Relaxed structures from a DFT study of C on Si's site in Si3N4 (P63/m)

They can include metastable forms and reference structures, such as a clean host or a free molecule. Learned potentials proposed many of the starting structures, and made any amorphous part.

A periodic cell (CN96Si71, charge +1, net moment 1 μB), relaxed in HSE06:
168
Lattice="0 -13.1593 0 11.3963 -6.5797 0 -3.7988 6.5797 11.6104" pbc="T T T"
N 8.601 -15.35 0.726
Si 5.372 -14.683 0.725
Si 10.002 -14.335 0.728
N 5.202 -12.958 0.724
N 1.376 -11.173 0.725
N 8.966 -11.194 0.74
Si -0.214 -10.485 0.723
Si 7.387 -10.487 0.733
N -0.001 -8.774 0.723
N 4.837 -8.753 0.704
Si 1.598 -8.119 0.719
Si 9.202 -8.075 0.716
Si 6.233 -7.728 0.719
N 1.443 -6.396 0.721
N 9.013 -6.366 0.733
N 5.17 -4.612 0.722
Si 3.587 -3.916 0.733
N 3.762 -2.195 0.736
N 7.632 -8.769 0.763
Si 2.426 -1.113 0.775
N 0.859 -1.996 0.959
N 10.378 -17.564 2.176
Si 7.795 -15.828 2.189
N 6.201 -15.138 2.182
N 9.909 -13.421 2.185
N 2.454 -13.297 2.177
Si 5.177 -12.009 2.176
Si 9.771 -11.706 2.181
Si 2.225 -11.582 2.175
N 6.578 -10.986 2.177
N 3.819 -10.945 2.171
Si 4.033 -9.237 2.166
N 2.434 -8.564 2.172
N 10.205 -8.454 2.179
N 6.197 -6.781 2.17
Si 1.412 -5.464 2.177
Si 8.971 -5.408 2.179
Si 6.003 -5.059 2.177
N -0.019 -4.502 2.177
N 2.787 -4.418 2.179
N 7.59 -4.384 2.185
C 0.173 -2.002 2.178
N 0.859 -1.997 3.396
Si 5.373 -14.683 3.637
Si 10 -14.335 3.643
N 5.203 -12.959 3.629
N 1.374 -11.174 3.624
N 8.967 -11.194 3.621
Si -0.215 -10.484 3.629
Si 7.387 -10.487 3.622
N -0.002 -8.774 3.63
N 4.836 -8.751 3.626
N 7.633 -8.769 3.587
Si 1.596 -8.118 3.627
Si 9.202 -8.074 3.642
Si 6.234 -7.728 3.621
N 1.441 -6.395 3.632
N 9.013 -6.365 3.626
N 5.172 -4.611 3.633
Si 3.588 -3.917 3.624
N 3.763 -2.195 3.625
Si 2.427 -1.114 3.58
N 8.6 -15.351 3.654
N 0.01 -4.371 4.941
Si 0.17 -2.645 4.966
N 2.363 -0.211 5.049
Si 5.181 -12.007 5.079
Si 2.204 -11.633 5.073
N 3.8 -10.972 5.075
N 6.581 -10.979 5.074
Si 4.017 -9.255 5.077
N 2.429 -8.56 5.079
N -1.409 -6.788 5.089
N 6.201 -6.788 5.077
Si 1.391 -5.43 5.062
Si 8.976 -5.42 5.089
Si -1.591 -5.067 5.062
Si 6.006 -5.065 5.087
N 2.773 -4.388 5.076
N 7.594 -4.391 5.102
Si 7.798 -2.677 5.11
N -1.39 -1.959 5.075
N 6.211 -1.977 5.088
N -1.019 2.174 5.081
N 1.006 -2.182 6.434
N 5.208 -12.954 6.531
N 1.369 -11.192 6.526
N 8.986 -11.184 6.519
Si -0.213 -10.484 6.533
Si 7.392 -10.488 6.526
N -0.002 -8.77 6.534
N 4.817 -8.755 6.531
N 7.596 -8.773 6.521
Si 1.59 -8.098 6.525
Si 9.178 -8.091 6.537
Si -1.385 -7.736 6.549
Si 6.215 -7.733 6.532
N 1.401 -6.368 6.518
N 9.003 -6.37 6.538
N 5.171 -4.615 6.539
Si 3.589 -3.904 6.533
N 3.796 -2.19 6.532
Si 5.388 -1.518 6.541
Si 2.411 -1.159 6.501
N 8.607 -15.336 6.57
N 0.001 -4.389 7.935
Si 0.212 -2.674 7.927
Si 5.178 -12.002 7.98
N 3.795 -10.967 7.983
N 6.586 -10.989 7.977
Si 4.006 -9.251 7.983
N 2.422 -8.544 7.98
N -1.424 -6.791 8.006
N 6.189 -6.785 7.985
Si 1.384 -5.426 7.975
Si -1.59 -5.065 7.979
Si 6.006 -5.063 7.995
N 2.786 -4.407 7.985
N 7.597 -4.385 8.032
Si 7.808 -2.671 8.039
N -1.367 -1.96 7.971
N 6.225 -1.967 7.997
N 2.377 -0.213 7.957
Si -2.419 1.157 7.993
Si 2.204 1.515 7.975
N -1.023 2.181 7.986
Si 7.389 -10.486 9.43
N -0.007 -8.768 9.441
N 4.812 -8.752 9.438
N 7.601 -8.771 9.428
Si 1.585 -8.097 9.43
Si 6.217 -7.734 9.437
N 1.406 -6.372 9.429
N -2.421 -4.608 9.43
Si 3.592 -3.908 9.439
N 1.018 -2.183 9.392
N 3.796 -2.194 9.44
Si -2.203 -1.518 9.432
Si 5.378 -1.512 9.432
Si 2.414 -1.157 9.414
N -2.395 0.211 9.446
N 5.205 0.207 9.434
N 1.365 1.961 9.43
Si -0.213 2.677 9.436
Si -1.39 -7.737 9.464
N 5.185 -4.605 9.453
N -2.796 4.401 9.532
Si 5.177 -11.999 10.881
N 3.793 -10.971 10.885
N 6.582 -10.988 10.881
Si 3.997 -9.257 10.885
N 2.409 -8.556 10.886
N -1.437 -6.789 10.916
N 6.195 -6.786 10.894
Si 1.383 -5.428 10.883
Si -1.593 -5.053 10.886
Si 6.007 -5.066 10.91
N 0.003 -4.392 10.871
N 2.782 -4.399 10.891
Si 0.221 -2.677 10.859
N -1.365 -1.979 10.875
N 6.206 -1.961 10.894
N 2.398 -0.211 10.872
Si -2.408 1.15 10.903
Si 2.205 1.514 10.879
N -1.029 2.194 10.893
N 7.607 -4.37 11.025
Si 7.767 -2.645 11.001

A periodic cell (CN96Si71), relaxed in HSE06:
168
Lattice="0 -13.1593 0 11.3963 -6.5797 0 -3.7988 6.5797 11.6104" pbc="T T T"
N 8.621 -15.344 0.731
Si 5.385 -14.68 0.734
Si 10.023 -14.32 0.729
N 5.229 -12.949 0.74
N 1.382 -11.186 0.732
N 8.967 -11.189 0.729
Si -0.212 -10.502 0.738
Si 7.384 -10.483 0.728
N 0.006 -8.784 0.736
N 7.579 -8.772 0.736
N 4.813 -8.742 0.706
Si 1.598 -8.099 0.72
Si 6.211 -7.726 0.716
N 1.396 -6.372 0.724
N 9 -6.385 0.728
N 5.175 -4.607 0.727
Si 3.585 -3.907 0.725
N 3.783 -2.189 0.727
Si 2.396 -1.148 0.741
Si 9.156 -8.098 0.808
N 0.953 -2.129 0.767
N 10.382 -17.61 2.192
Si 7.823 -15.854 2.185
N 6.23 -15.151 2.18
N 2.407 -13.35 2.182
N 9.997 -13.368 2.177
Si 5.209 -11.992 2.191
Si 2.232 -11.626 2.179
Si 9.803 -11.645 2.179
N 3.825 -10.954 2.183
N 6.598 -10.944 2.198
Si 4.047 -9.237 2.179
N 2.454 -8.53 2.176
N 6.21 -6.779 2.167
Si 8.984 -5.497 2.199
Si 1.361 -5.405 2.172
Si 6.015 -5.059 2.178
N -0.02 -4.352 2.177
N 2.776 -4.404 2.175
N 7.622 -4.417 2.206
Si 0.141 -2.622 2.231
N 9.923 -8.481 2.361
N 8.625 -15.34 3.635
Si 5.403 -14.687 3.636
Si 10.026 -14.316 3.632
N 5.239 -12.957 3.633
N 1.396 -11.175 3.628
N 8.976 -11.219 3.63
Si -0.201 -10.5 3.628
Si 7.454 -10.425 3.631
N 0.009 -8.781 3.626
N 4.913 -8.756 3.622
N 7.79 -8.688 3.628
Si 1.598 -8.087 3.62
C 9.174 -8.07 3.628
Si 6.327 -7.71 3.625
N 9.001 -6.549 3.628
N 1.382 -6.36 3.624
N 5.172 -4.612 3.627
Si 3.586 -3.906 3.626
N 3.805 -2.191 3.63
N 1.021 -2.145 3.627
Si 2.433 -1.142 3.628
N -1.473 -1.9 4.896
Si 0.141 -2.622 5.024
Si 5.209 -11.993 5.074
Si 2.232 -11.626 5.076
N 3.825 -10.954 5.074
N 6.598 -10.944 5.063
Si 4.047 -9.238 5.065
N 2.455 -8.53 5.063
N -1.4 -6.788 5.086
N 6.211 -6.779 5.083
Si 8.984 -5.497 5.057
Si 1.36 -5.404 5.077
Si -1.593 -5.066 5.081
Si 6.015 -5.059 5.076
N -0.02 -4.351 5.076
N 2.776 -4.404 5.077
N 7.622 -4.417 5.055
Si 7.822 -2.695 5.086
N 6.23 -1.992 5.094
N 2.408 -0.191 5.075
N -1.014 2.129 5.063
Si 9.156 -8.097 6.449
N 8.618 -15.343 6.542
N 5.231 -12.951 6.526
N 1.382 -11.185 6.523
N 8.967 -11.19 6.532
Si -0.212 -10.501 6.517
Si 7.384 -10.484 6.534
N 0.005 -8.784 6.514
N 7.58 -8.773 6.521
N 4.816 -8.744 6.536
Si 1.597 -8.097 6.516
Si -1.375 -7.741 6.535
Si 6.213 -7.726 6.533
N 1.394 -6.371 6.523
N 9 -6.384 6.528
N 5.174 -4.607 6.527
Si 3.585 -3.907 6.527
N 3.782 -2.189 6.533
N 0.953 -2.129 6.487
Si 5.385 -1.523 6.542
Si 2.396 -1.148 6.515
N -1.401 -1.979 7.921
Si 5.181 -12.012 7.986
N 3.801 -10.97 7.983
N 6.579 -10.988 7.986
Si 4.007 -9.253 7.981
N 2.423 -8.546 7.977
N -1.413 -6.789 7.987
N 6.186 -6.781 7.986
Si 1.373 -5.427 7.981
Si -1.593 -5.063 7.983
Si 6.005 -5.058 7.983
N -0.004 -4.385 7.975
N 2.776 -4.406 7.979
N 7.596 -4.387 7.979
Si 0.188 -2.667 7.951
Si 7.802 -2.671 7.997
N 6.213 -1.974 8.006
N 2.383 -0.205 7.972
Si -2.423 1.151 7.973
Si 2.208 1.52 7.978
N -1.017 2.166 7.973
Si 7.384 -10.49 9.439
N -0.008 -8.774 9.429
N 4.81 -8.753 9.436
N 7.59 -8.776 9.429
Si 1.585 -8.1 9.431
Si -1.389 -7.734 9.443
Si 6.212 -7.734 9.435
N 1.405 -6.375 9.435
N -2.427 -4.612 9.436
N 5.167 -4.611 9.436
Si 3.581 -3.908 9.434
N 1 -2.168 9.407
N 3.786 -2.194 9.441
Si -2.216 -1.524 9.399
Si 2.407 -1.153 9.423
N -2.392 0.202 9.423
N 5.207 0.2 9.442
N 1.372 1.972 9.429
Si -0.215 2.671 9.427
Si 5.379 -1.526 9.47
N -2.798 4.412 9.458
Si 5.175 -12.01 10.893
N 3.797 -10.968 10.892
N 6.581 -10.995 10.893
Si 4.006 -9.252 10.889
N 2.418 -8.551 10.888
N -1.414 -6.786 10.894
N 6.187 -6.788 10.889
Si 1.38 -5.429 10.891
Si -1.59 -5.061 10.888
Si 6.004 -5.062 10.888
N 0 -4.388 10.884
N 2.778 -4.406 10.887
N 7.595 -4.386 10.887
Si 0.204 -2.671 10.868
Si 7.786 -2.667 10.914
N -1.379 -1.966 10.862
N 6.197 -1.981 10.947
N 2.383 -0.202 10.873
Si -2.423 1.15 10.878
Si 2.206 1.522 10.881
N -1.022 2.173 10.882

A periodic cell (CN96Si71, charge -2), relaxed in HSE06:
168
Lattice="0 -13.1593 0 11.3963 -6.5797 0 -3.7988 6.5797 11.6104" pbc="T T T"
N 8.63 -15.363 0.735
Si 5.425 -14.672 0.737
Si 10.02 -14.319 0.74
N 5.253 -12.94 0.743
N 1.375 -11.196 0.729
N 8.952 -11.234 0.725
Si 7.399 -10.474 0.737
N -0.007 -8.8 0.746
N 7.594 -8.777 0.696
N 4.807 -8.742 0.702
Si 1.587 -8.124 0.708
Si 6.232 -7.743 0.717
N 1.426 -6.399 0.726
N 8.991 -6.418 0.726
N 5.193 -4.611 0.732
Si 3.605 -3.905 0.733
N 1.098 -2.218 0.678
N 3.839 -2.189 0.729
Si 2.445 -1.165 0.711
Si -0.228 -10.522 0.752
Si 9.229 -8.157 0.75
N 10.068 -8.692 2.022
Si 0.187 -2.675 2.117
N 10.374 -17.641 2.207
Si 7.84 -15.893 2.191
N 6.259 -15.152 2.181
N 2.417 -13.364 2.16
N 9.995 -13.36 2.181
Si 5.221 -11.975 2.192
Si 2.225 -11.644 2.174
Si 9.83 -11.604 2.18
N 3.817 -10.963 2.175
N 6.595 -10.909 2.214
Si 4.026 -9.245 2.166
N 2.43 -8.563 2.169
N 6.183 -6.8 2.178
Si 8.996 -5.592 2.242
Si 1.401 -5.448 2.179
Si 6.028 -5.077 2.187
N 7.639 -4.453 2.218
N 0.045 -4.422 2.171
N 2.81 -4.43 2.177
N 8.628 -15.344 3.636
Si 5.406 -14.678 3.619
Si 10.023 -14.31 3.627
N 5.237 -12.95 3.623
N 1.384 -11.189 3.625
N 8.972 -11.214 3.633
Si -0.217 -10.509 3.636
N -0.001 -8.788 3.624
N 4.839 -8.751 3.623
Si 1.59 -8.115 3.621
N 1.43 -6.393 3.635
N 5.183 -4.604 3.631
Si 3.596 -3.907 3.627
N 1.05 -2.196 3.573
N 3.816 -2.191 3.619
Si 2.418 -1.166 3.605
Si 7.462 -10.384 3.658
Si 6.25 -7.72 3.655
N 8.978 -6.502 3.749
N 7.691 -8.667 3.756
C 8.782 -7.861 4.397
Si 0.142 -2.647 4.968
N -1.438 -2.002 4.98
Si 5.206 -11.993 5.072
Si 2.216 -11.644 5.072
N 3.808 -10.969 5.071
N 6.593 -10.964 5.077
Si 4.014 -9.254 5.071
N 2.424 -8.559 5.077
N -1.397 -6.786 5.081
N 6.142 -6.766 5.105
Si 1.373 -5.42 5.074
Si 8.953 -5.434 5.114
Si -1.592 -5.053 5.079
Si 6.001 -5.047 5.094
N -0.002 -4.386 5.068
N 2.789 -4.415 5.077
N 7.584 -4.367 5.1
Si 7.809 -2.665 5.086
N 6.225 -1.956 5.079
N 2.39 -0.205 5.056
N -1.029 2.177 5.088
Si 9.05 -8.014 6.318
N 8.613 -15.318 6.535
N 5.201 -12.945 6.524
N 1.37 -11.19 6.523
N 8.949 -11.213 6.533
Si -0.218 -10.486 6.534
N 0.002 -8.77 6.533
N 4.778 -8.746 6.536
Si 1.591 -8.093 6.529
Si -1.376 -7.726 6.532
Si 6.183 -7.734 6.545
N 1.406 -6.369 6.532
N 5.166 -4.588 6.545
Si 3.576 -3.901 6.532
N 0.957 -2.155 6.461
N 3.773 -2.185 6.517
Si 5.367 -1.511 6.518
Si 2.371 -1.163 6.5
Si 7.372 -10.486 6.551
N 7.519 -8.791 6.617
N 9.004 -6.3 6.593
Si 0.129 -2.628 7.917
N -1.443 -1.942 7.904
Si 5.165 -12.011 7.988
N 3.785 -10.97 7.981
N 6.569 -11.011 8.002
Si 3.995 -9.257 7.986
N 2.417 -8.543 7.988
N -1.397 -6.778 7.983
N 6.157 -6.775 7.996
Si 1.36 -5.408 7.981
Si -1.6 -5.051 7.979
Si 6.001 -5.05 7.995
N -0.017 -4.368 7.971
N 2.772 -4.404 7.983
N 7.586 -4.364 8.01
Si 7.795 -2.653 7.983
N 6.207 -1.955 7.961
N 2.364 -0.21 7.959
Si -2.417 1.184 8.021
Si 2.197 1.512 7.976
N -1.013 2.204 8.003
Si 7.374 -10.491 9.448
N 0.006 -8.763 9.45
N 4.814 -8.765 9.434
Si 1.593 -8.086 9.441
Si -1.379 -7.729 9.432
Si 6.214 -7.736 9.438
N 1.406 -6.363 9.436
N -2.436 -4.619 9.438
N 5.159 -4.613 9.444
Si 3.578 -3.904 9.438
N 0.98 -2.161 9.389
N 3.779 -2.192 9.41
Si -2.218 -1.52 9.375
Si 5.374 -1.518 9.421
Si 2.393 -1.16 9.412
N 5.174 0.203 9.434
N 1.378 1.973 9.435
Si -0.204 2.683 9.448
N -2.78 4.417 9.423
N 7.583 -8.778 9.458
N -2.398 0.212 9.45
N 6.22 -1.97 10.828
N 3.799 -10.975 10.893
N 6.574 -11.011 10.9
Si 4.02 -9.266 10.891
N 2.446 -8.535 10.885
N -1.384 -6.777 10.88
N 6.186 -6.795 10.893
Si 1.384 -5.418 10.893
Si -1.589 -5.058 10.884
Si 6.004 -5.065 10.894
N 0.001 -4.384 10.885
N 2.776 -4.398 10.892
N 7.597 -4.39 10.89
Si 0.199 -2.664 10.855
Si 7.8 -2.664 10.883
N -1.391 -1.982 10.854
N 2.375 -0.211 10.87
Si -2.418 1.15 10.9
Si 5.17 1.125 10.91
Si 2.211 1.51 10.886
N -1.002 2.164 10.895

A periodic cell (CN96Si71, charge +1, net moment 1 μB), relaxed in DD-r2SCAN (24.8% exact exchange):
168
Lattice="0 -13.1054 0 11.3496 -6.5527 0 -3.7832 6.5527 11.5686" pbc="T T T"
N 8.565 -15.286 0.724
Si 5.351 -14.617 0.723
Si 9.96 -14.276 0.726
N 5.182 -12.9 0.722
N 1.373 -11.126 0.723
N 8.932 -11.146 0.737
Si -0.21 -10.44 0.721
Si 7.359 -10.442 0.73
N 0 -8.736 0.721
N 4.815 -8.716 0.703
Si 1.591 -8.08 0.717
Si 9.163 -8.037 0.712
Si 6.206 -7.696 0.717
N 1.437 -6.363 0.719
N 8.977 -6.336 0.731
N 5.151 -4.591 0.72
Si 3.576 -3.897 0.73
N 3.748 -2.182 0.734
N 7.601 -8.73 0.76
Si 2.416 -1.108 0.772
N 0.855 -1.988 0.954
N 10.338 -17.488 2.169
Si 7.762 -15.761 2.181
N 6.175 -15.072 2.174
N 9.869 -13.365 2.178
N 2.444 -13.244 2.17
Si 5.159 -11.955 2.169
Si 9.727 -11.658 2.173
Si 2.217 -11.536 2.168
N 3.804 -10.897 2.164
N 6.554 -10.937 2.17
Si 4.014 -9.197 2.159
N 2.423 -8.524 2.165
N 10.159 -8.419 2.171
N 6.172 -6.753 2.163
Si 1.412 -5.438 2.169
Si 8.937 -5.382 2.172
Si 5.98 -5.038 2.17
N -0.019 -4.486 2.17
N 2.778 -4.395 2.171
N 7.56 -4.364 2.177
C 0.171 -1.991 2.171
N 0.856 -1.989 3.386
N 8.564 -15.287 3.641
Si 5.352 -14.617 3.624
Si 9.958 -14.276 3.63
N 5.183 -12.901 3.617
N 1.371 -11.127 3.611
N 8.932 -11.146 3.609
Si -0.211 -10.439 3.617
Si 7.36 -10.442 3.61
N -0.002 -8.735 3.617
N 4.815 -8.714 3.614
N 7.602 -8.73 3.575
Si 1.589 -8.08 3.614
Si 9.164 -8.037 3.63
Si 6.206 -7.695 3.609
N 1.436 -6.363 3.619
N 8.977 -6.335 3.613
N 5.153 -4.59 3.621
Si 3.577 -3.897 3.612
N 3.749 -2.183 3.612
Si 2.417 -1.108 3.568
N 0.01 -4.351 4.927
Si 1.387 -5.402 5.045
Si -1.583 -5.046 5.045
Si 0.167 -2.634 4.95
N 2.355 -0.209 5.031
Si 5.162 -11.953 5.061
Si 2.197 -11.586 5.055
N 3.785 -10.924 5.057
N 6.557 -10.93 5.056
Si 3.998 -9.214 5.059
N 2.418 -8.521 5.061
N -1.402 -6.76 5.071
N 6.176 -6.76 5.059
Si 8.942 -5.393 5.071
Si 5.983 -5.044 5.069
N 2.764 -4.366 5.058
N 7.563 -4.371 5.083
Si 7.765 -2.664 5.092
N 6.184 -1.966 5.07
N -1.386 -1.948 5.057
N -1.012 2.169 5.063
N 1.001 -2.172 6.412
N 8.571 -15.272 6.546
N 5.187 -12.896 6.508
N 1.367 -11.145 6.502
N 8.951 -11.137 6.496
Si -0.209 -10.439 6.51
Si 7.365 -10.443 6.503
N -0.002 -8.731 6.511
N 4.796 -8.718 6.508
N 7.566 -8.734 6.498
Si 1.583 -8.06 6.502
Si 9.14 -8.053 6.514
Si -1.381 -7.703 6.526
Si 6.188 -7.701 6.509
N 1.396 -6.337 6.495
N 8.967 -6.339 6.514
N 5.152 -4.594 6.515
Si 3.578 -3.886 6.51
N 3.781 -2.179 6.509
Si 5.366 -1.507 6.517
Si 2.4 -1.153 6.479
N 6.561 -10.94 7.949
Si 1.38 -5.4 7.947
N 0.002 -4.368 7.909
Si 0.209 -2.66 7.9
N -1.363 -1.949 7.943
N 2.368 -0.212 7.929
Si 2.196 1.509 7.947
Si 5.159 -11.949 7.952
N 3.78 -10.92 7.954
Si 3.988 -9.21 7.954
N 2.411 -8.505 7.951
N -1.418 -6.763 7.977
N 6.164 -6.757 7.957
Si -1.582 -5.044 7.951
Si 5.983 -5.042 7.966
N 2.777 -4.385 7.956
N 7.566 -4.365 8.001
Si 7.774 -2.657 8.01
N 6.198 -1.955 7.969
Si -2.407 1.157 7.964
N -1.016 2.176 7.958
Si 7.362 -10.44 9.396
N -0.006 -8.73 9.408
N 4.791 -8.715 9.404
N 7.57 -8.732 9.395
Si 1.578 -8.058 9.397
Si -1.385 -7.704 9.43
Si 6.19 -7.702 9.403
N 1.401 -6.341 9.396
N -2.408 -4.588 9.397
N 5.166 -4.585 9.419
Si 3.581 -3.89 9.405
N 1.013 -2.173 9.36
N 3.781 -2.182 9.406
Si -2.195 -1.507 9.398
Si 5.356 -1.501 9.398
Si 2.403 -1.151 9.381
N -2.384 0.215 9.412
N 5.184 0.211 9.401
N 1.362 1.954 9.397
Si -0.209 2.668 9.402
N -2.786 4.384 9.497
Si 5.158 -11.946 10.842
N 3.778 -10.924 10.846
N 6.557 -10.939 10.843
Si 3.979 -9.216 10.846
N 2.398 -8.518 10.847
Si 1.38 -5.401 10.844
Si -1.585 -5.032 10.847
N 0.003 -4.371 10.833
Si 0.218 -2.663 10.821
N -1.361 -1.967 10.836
N 2.388 -0.21 10.833
Si 2.198 1.508 10.84
N -1.43 -6.761 10.877
N 6.17 -6.758 10.855
Si 5.984 -5.045 10.87
N 2.773 -4.377 10.852
N 6.179 -1.95 10.855
Si -2.396 1.151 10.863
N -1.023 2.189 10.854
N 7.576 -4.35 10.982
Si 7.733 -2.633 10.959

A periodic cell (CN96Si71), relaxed in DD-r2SCAN (24.8% exact exchange):
168
Lattice="0 -13.1054 0 11.3496 -6.5527 0 -3.7832 6.5527 11.5686" pbc="T T T"
N 8.583 -15.283 0.728
Si 5.361 -14.617 0.731
Si 9.98 -14.263 0.726
N 5.207 -12.894 0.737
N 1.378 -11.141 0.729
N 8.932 -11.144 0.726
Si -0.209 -10.459 0.736
Si 7.356 -10.441 0.725
N 0.005 -8.748 0.733
N 4.791 -8.708 0.704
N 7.547 -8.736 0.734
Si 1.59 -8.062 0.717
Si 6.184 -7.696 0.714
N 8.962 -6.356 0.725
N 1.39 -6.343 0.722
N 5.155 -4.589 0.725
Si 3.573 -3.891 0.723
N 3.767 -2.18 0.725
Si 2.385 -1.145 0.738
Si 9.116 -8.062 0.804
N 0.949 -2.122 0.764
N 10.341 -17.536 2.184
Si 7.787 -15.788 2.177
N 6.202 -15.087 2.172
N 2.397 -13.298 2.174
N 9.956 -13.315 2.169
Si 5.188 -11.941 2.183
Si 2.223 -11.581 2.171
Si 9.764 -11.599 2.171
N 3.808 -10.909 2.175
N 6.573 -10.898 2.19
Si 4.026 -9.199 2.171
N 2.441 -8.494 2.168
N 6.183 -6.753 2.16
Si 8.949 -5.471 2.19
Si 1.357 -5.381 2.164
Si 5.99 -5.041 2.17
N 2.766 -4.384 2.167
N 7.59 -4.399 2.197
N -0.019 -4.335 2.169
Si 0.14 -2.612 2.222
N 9.882 -8.447 2.349
N 8.587 -15.278 3.622
Si 5.379 -14.623 3.623
Si 9.982 -14.259 3.619
N 5.217 -12.901 3.619
N 8.942 -11.172 3.617
N 1.392 -11.13 3.615
Si -0.198 -10.457 3.615
Si 7.425 -10.384 3.618
N 0.008 -8.744 3.613
N 4.888 -8.721 3.61
N 7.753 -8.654 3.615
Si 1.59 -8.052 3.608
C 9.134 -8.036 3.615
Si 6.296 -7.681 3.612
N 8.965 -6.517 3.615
N 1.377 -6.331 3.611
N 5.153 -4.593 3.614
Si 3.574 -3.89 3.614
N 3.79 -2.181 3.617
N 1.015 -2.138 3.615
Si 2.42 -1.139 3.615
N -1.467 -1.894 4.882
N 6.573 -10.899 5.045
Si 4.027 -9.2 5.048
N 2.441 -8.494 5.045
Si 8.949 -5.471 5.04
N 7.59 -4.398 5.037
Si 0.139 -2.612 5.007
N -1.009 2.123 5.045
Si 5.189 -11.942 5.056
Si 2.223 -11.581 5.058
N 3.808 -10.909 5.056
N -1.395 -6.762 5.068
N 6.184 -6.753 5.064
Si 1.356 -5.38 5.059
Si -1.586 -5.047 5.063
Si 5.99 -5.041 5.058
N 2.766 -4.384 5.059
N -0.02 -4.334 5.058
Si 7.787 -2.683 5.067
N 6.202 -1.982 5.075
N 2.397 -0.192 5.056
Si 9.117 -8.061 6.427
N 8.58 -15.281 6.519
N 5.208 -12.895 6.503
N 1.378 -11.14 6.5
N 8.932 -11.145 6.508
Si -0.209 -10.458 6.494
Si 7.356 -10.441 6.51
N 0.004 -8.747 6.491
N 4.794 -8.709 6.512
N 7.548 -8.737 6.498
Si 1.589 -8.061 6.494
Si -1.372 -7.711 6.512
Si 6.185 -7.696 6.51
N 8.962 -6.355 6.505
N 1.388 -6.342 6.5
N 5.155 -4.589 6.504
Si 3.573 -3.891 6.504
N 3.767 -2.18 6.51
N 0.948 -2.122 6.465
Si 5.362 -1.514 6.518
Si 2.385 -1.145 6.492
N 2.411 -8.509 7.949
N -0.004 -4.367 7.947
Si 0.185 -2.655 7.923
N -1.397 -1.969 7.893
N 2.373 -0.206 7.944
Si -2.411 1.148 7.944
Si 2.2 1.511 7.949
N -1.012 2.159 7.944
Si 5.161 -11.96 7.957
N 3.785 -10.924 7.954
N 6.553 -10.941 7.957
Si 3.987 -9.214 7.953
N -1.407 -6.763 7.958
N 6.16 -6.755 7.957
Si 1.369 -5.402 7.952
Si -1.586 -5.044 7.954
Si 5.98 -5.039 7.955
N 2.766 -4.386 7.95
N 7.564 -4.369 7.951
Si 7.767 -2.66 7.968
N 6.185 -1.964 7.977
Si 7.356 -10.447 9.405
N -0.008 -8.737 9.396
N 4.789 -8.719 9.402
N 7.558 -8.739 9.395
Si 1.577 -8.064 9.398
Si -1.385 -7.704 9.409
Si 6.185 -7.704 9.401
N 1.398 -6.346 9.401
N -2.415 -4.593 9.402
N 5.148 -4.593 9.402
Si 3.569 -3.892 9.4
N 0.993 -2.16 9.374
N 3.771 -2.185 9.407
Si -2.208 -1.515 9.366
Si 5.356 -1.517 9.435
Si 2.396 -1.15 9.389
N -2.383 0.204 9.389
N 5.185 0.202 9.408
N 1.368 1.964 9.395
Si -0.212 2.66 9.393
N -2.789 4.393 9.423
N 2.406 -8.514 10.848
N 6.162 -6.762 10.849
Si -1.583 -5.042 10.849
Si 5.98 -5.043 10.849
N 0 -4.37 10.845
N 2.768 -4.386 10.848
N 7.563 -4.368 10.848
Si 0.201 -2.659 10.829
N -1.376 -1.957 10.824
N 2.373 -0.203 10.835
Si -2.412 1.148 10.839
Si 2.197 1.513 10.842
N -1.016 2.166 10.843
Si 5.156 -11.958 10.853
N 3.781 -10.922 10.853
N 6.556 -10.948 10.854
Si 3.987 -9.214 10.85
N -1.409 -6.76 10.854
Si 1.375 -5.404 10.851
Si 7.751 -2.656 10.874
N 6.169 -1.971 10.906
